Relaxed point defects in Zr4Nb2Al9Sc2Mg2 (P-6m2)

Each is one defect in a periodic cell, named by the atoms that it adds and removes. Nearby atoms may have rearranged, and its site needn't be the most stable one. Unless it was free, the lattice is the bulk crystal's, which may come from another functional.

One Sc vacancy (Al27Mg6Nb6Sc5Zr12, net moment 1.1 μB), relaxed in r2SCAN:
56
Lattice="-8.0731 -4.661 0 8.0731 -4.661 0 0 0 13.978" pbc="T T T"
Zr 0 -6.22 0.003
Zr -5.381 -3.107 0.003
Zr 0 -3.108 0.003
Zr 5.381 -3.107 0.003
Zr -2.686 -1.551 0.003
Zr 2.686 -1.551 0.003
Nb -2.691 -4.661 1.195
Nb 2.691 -4.661 1.195
Nb 0 0 1.329
Al -1.388 -6.976 2.518
Al 1.388 -6.976 2.518
Al -5.348 -4.632 2.518
Al 0 -4.631 2.538
Al 5.348 -4.632 2.518
Al -1.338 -2.375 2.518
Al 1.338 -2.375 2.518
Al -4.062 -2.345 2.538
Al 4.062 -2.345 2.538
Sc -2.691 -4.661 4.216
Sc 2.691 -4.661 4.216
Mg 0 -6.227 4.766
Mg -2.68 -1.548 4.766
Mg 2.68 -1.548 4.766
Zr -5.44 -3.141 5.379
Zr 5.44 -3.141 5.379
Zr 0 -3.041 5.379
Al 0 -7.814 7.043
Al -3.986 -5.425 6.974
Al -1.382 -5.401 6.974
Al 1.382 -5.401 6.974
Al 3.986 -5.425 6.974
Al -2.705 -3.157 6.974
Al 2.705 -3.157 6.974
Al -1.306 -0.754 7.043
Al 1.306 -0.754 7.043
Zr -5.393 -3.113 8.571
Zr 0 -3.095 8.571
Zr 5.393 -3.113 8.571
Mg 0 -6.2 9.209
Mg -2.703 -1.561 9.209
Mg 2.703 -1.561 9.209
Sc -2.691 -4.661 9.747
Sc 2.691 -4.661 9.747
Sc 0 0 9.818
Al -1.371 -7.006 11.449
Al 1.371 -7.006 11.449
Al -5.382 -4.632 11.449
Al 0 -4.629 11.442
Al 5.382 -4.632 11.449
Al -4.064 -2.347 11.442
Al -1.32 -2.345 11.449
Al 1.32 -2.345 11.449
Al 4.064 -2.347 11.442
Nb -2.691 -4.661 12.748
Nb 2.691 -4.661 12.748
Nb 0 0 12.843

One Mg vacancy (Al27Mg5Nb6Sc6Zr12, net moment 4.7 μB), relaxed in r2SCAN:
56
Lattice="-8.0731 -4.661 0 8.0731 -4.661 0 0 0 13.978" pbc="T T T"
Zr -2.679 -7.761 0.013
Zr 2.679 -7.761 0.013
Zr 0 -6.215 0.028
Zr 0 -3.121 0.013
Zr -2.691 -1.554 0.011
Zr 2.691 -1.554 0.011
Nb 0 -9.316 1.238
Nb -2.686 -4.664 1.238
Nb 2.686 -4.664 1.238
Al -3.998 -7.002 2.544
Al 3.998 -7.002 2.544
Al -5.393 -4.623 2.544
Al 5.393 -4.623 2.544
Al -1.317 -2.359 2.544
Al 1.317 -2.359 2.544
Al -1.343 -6.99 2.645
Al 1.343 -6.99 2.645
Al 0 -4.664 2.645
Sc -2.695 -4.659 4.219
Sc 2.695 -4.659 4.219
Sc 0 -0.004 4.219
Mg -2.691 -1.554 4.777
Mg 2.691 -1.554 4.777
Zr -5.366 -3.117 5.402
Zr 0 -3.088 5.402
Zr 5.366 -3.117 5.402
Al 0 -7.769 6.835
Al -1.346 -5.438 6.835
Al 1.346 -5.438 6.835
Al -6.773 -5.392 6.983
Al -3.974 -5.422 6.983
Al 3.974 -5.422 6.983
Al 6.773 -5.392 6.983
Al -2.674 -3.17 6.983
Al 2.674 -3.17 6.983
Zr -5.381 -3.108 8.544
Zr 0 -3.106 8.544
Zr 5.381 -3.108 8.544
Mg 0 -6.215 9.135
Mg -2.691 -1.554 9.196
Mg 2.691 -1.554 9.196
Sc 0 -9.317 9.747
Sc -2.686 -4.664 9.747
Sc 2.686 -4.664 9.747
Al -1.365 -7.003 11.429
Al 1.365 -7.003 11.429
Al -5.383 -4.631 11.447
Al 0 -4.638 11.429
Al 5.383 -4.631 11.447
Al -4.063 -2.345 11.447
Al -1.32 -2.346 11.447
Al 1.32 -2.346 11.447
Al 4.063 -2.345 11.447
Nb 0 -9.319 12.775
Nb -2.688 -4.663 12.775
Nb 2.688 -4.663 12.775

One Zr vacancy (Al27Mg6Nb6Sc6Zr11, net moment 2 μB), relaxed in r2SCAN:
56
Lattice="-8.0731 -4.661 0 8.0731 -4.661 0 0 0 13.978" pbc="T T T"
Zr 0 -3.107 0.005
Zr 5.382 -3.107 0.005
Nb -2.691 -4.661 1.228
Nb 2.691 -4.661 1.228
Nb 0 0 1.228
Al 1.359 -6.999 2.456
Al -5.382 -4.645 2.456
Al -4.05 -2.338 2.456
Al -1.368 -7.004 2.553
Al 0 -4.635 2.553
Al 5.382 -4.635 2.553
Al -1.323 -2.343 2.553
Al 1.323 -2.344 2.553
Al 4.059 -2.344 2.553
Sc 2.691 -4.693 4.234
Sc -8.045 -4.645 4.234
Sc -2.719 -4.645 4.234
Mg -5.382 -6.173 4.796
Mg 0.036 -6.236 4.796
Mg -2.727 -1.575 4.796
Zr 0 -3.107 5.405
Zr 5.382 -3.107 5.405
Al -0.071 -7.825 7.038
Al -3.952 -5.471 7.038
Al -1.378 -5.419 6.993
Al 1.359 -5.348 7.038
Al 4.023 -5.348 7.038
Al -2.62 -3.164 7.038
Al 2.691 -3.145 6.993
Al -1.313 -0.758 6.993
Al 1.26 -0.81 7.038
Zr -5.382 -3.107 8.334
Zr 0 -3.107 8.623
Zr 5.382 -3.107 8.623
Mg -5.382 -6.207 9.204
Mg 0.007 -6.219 9.204
Mg -2.698 -1.558 9.204
Sc -8.061 -4.654 9.741
Sc -2.703 -4.654 9.741
Sc 2.691 -4.675 9.741
Al -4.009 -7.005 11.441
Al -1.371 -7.009 11.441
Al 1.373 -7.008 11.427
Al -5.382 -4.629 11.427
Al 0.002 -4.63 11.441
Al 5.38 -4.63 11.441
Al -4.064 -2.347 11.427
Al -1.32 -2.348 11.441
Al 1.318 -2.344 11.441
Nb -2.69 -4.661 12.762
Nb 2.691 -4.66 12.762
Nb -0.001 0 12.762
Zr -5.382 -3.107 13.944
Zr -0.009 -6.21 13.96
Zr 2.691 -1.564 13.96
Zr -2.682 -1.549 13.96

One Nb vacancy (Al27Mg6Nb5Sc6Zr12, net moment 2.2 μB), relaxed in r2SCAN:
56
Lattice="-8.0731 -4.661 0 8.0731 -4.661 0 0 0 13.978" pbc="T T T"
Zr 0 -6.221 0.062
Zr -5.381 -3.107 0.062
Zr 0 -3.108 0.062
Zr 5.381 -3.107 0.062
Zr -2.685 -1.55 0.062
Zr 2.685 -1.55 0.062
Nb -2.691 -4.661 1.265
Nb 2.691 -4.661 1.265
Sc 0 0 1.525
Al -1.415 -6.939 2.592
Al 1.415 -6.939 2.592
Al -5.302 -4.627 2.592
Al 0 -4.64 2.609
Al 5.302 -4.627 2.592
Al -1.356 -2.416 2.592
Al 1.356 -2.416 2.592
Al -4.054 -2.341 2.609
Al 4.055 -2.341 2.609
Sc -2.691 -4.661 4.281
Sc 2.691 -4.661 4.281
Mg 0 -6.247 4.824
Mg -2.663 -1.537 4.824
Mg 2.663 -1.537 4.824
Zr -5.428 -3.134 5.448
Zr 0 -3.054 5.448
Zr 5.429 -3.134 5.448
Al -3.988 -5.424 7.034
Al -1.381 -5.402 7.034
Al 1.382 -5.402 7.034
Al 3.988 -5.424 7.034
Al -2.704 -3.156 7.034
Al 2.704 -3.156 7.034
Al 0 -7.814 7.105
Al -1.306 -0.754 7.105
Al 1.306 -0.754 7.105
Zr -5.39 -3.112 8.619
Zr 0 -3.098 8.619
Zr 5.39 -3.112 8.619
Mg 0 -6.198 9.274
Mg -2.705 -1.562 9.274
Mg 2.705 -1.562 9.274
Sc -2.691 -4.661 9.82
Sc 2.691 -4.661 9.82
Sc 0 0 9.855
Al -1.36 -7.021 11.512
Al 1.36 -7.021 11.512
Al -5.401 -4.633 11.512
Al 0 -4.625 11.501
Al 5.401 -4.633 11.512
Al -4.067 -2.348 11.501
Al -1.312 -2.328 11.512
Al 1.313 -2.328 11.512
Al 4.068 -2.348 11.501
Nb -2.691 -4.661 12.816
Nb 2.691 -4.661 12.816
Nb 0 0 12.835

One Al vacancy (Al26Mg6Nb6Sc6Zr12, net moment 5.3 μB), relaxed in r2SCAN:
56
Lattice="-8.0731 -4.661 0 8.0731 -4.661 0 0 0 13.978" pbc="T T T"
Zr -2.69 -7.764 0
Zr 2.674 -7.759 0
Zr -0.002 -6.213 0
Zr 5.376 -6.208 0
Zr -0.003 -3.11 0
Zr 2.682 -1.552 0
Nb -0.005 -9.317 1.22
Nb -2.696 -4.658 1.216
Nb 2.684 -4.659 1.22
Al 4.003 -7.002 2.535
Al -5.39 -4.627 2.535
Al 5.376 -4.635 2.546
Al -1.319 -2.338 2.529
Al 1.32 -2.338 2.546
Al 4.056 -2.349 2.529
Al -1.375 -7.003 2.559
Al 1.351 -6.995 2.59
Al -0.005 -4.63 2.559
Sc 0.004 -9.301 4.24
Sc 2.675 -4.675 4.24
Sc -2.72 -4.644 4.18
Mg -5.337 -6.204 4.792
Mg -2.678 -1.598 4.792
Mg -0.132 -6.138 4.899
Zr 5.357 -3.205 5.393
Zr -5.364 -3.118 5.439
Zr 0.072 -3.036 5.393
Al -0.023 -7.831 6.989
Al -3.756 -5.522 6.989
Al 4.006 -5.466 6.989
Al -6.719 -5.397 6.989
Al 1.388 -5.387 6.989
Al -2.477 -3.309 6.989
Al 2.739 -3.168 6.989
Al -1.269 -0.789 6.989
Zr -5.364 -3.118 8.539
Zr 5.357 -3.205 8.585
Zr 0.072 -3.036 8.585
Mg -0.132 -6.138 9.079
Mg -5.337 -6.204 9.186
Mg -2.678 -1.598 9.186
Sc 0.004 -9.301 9.738
Sc 2.675 -4.675 9.738
Sc -2.72 -4.644 9.798
Al -1.375 -7.003 11.419
Al 1.351 -6.995 11.388
Al 4.003 -7.002 11.443
Al -5.39 -4.627 11.443
Al -0.005 -4.63 11.419
Al 5.376 -4.635 11.432
Al -1.319 -2.338 11.449
Al 1.32 -2.338 11.432
Al 4.056 -2.349 11.449
Nb -0.005 -9.317 12.758
Nb -2.696 -4.658 12.762
Nb 2.684 -4.659 12.758
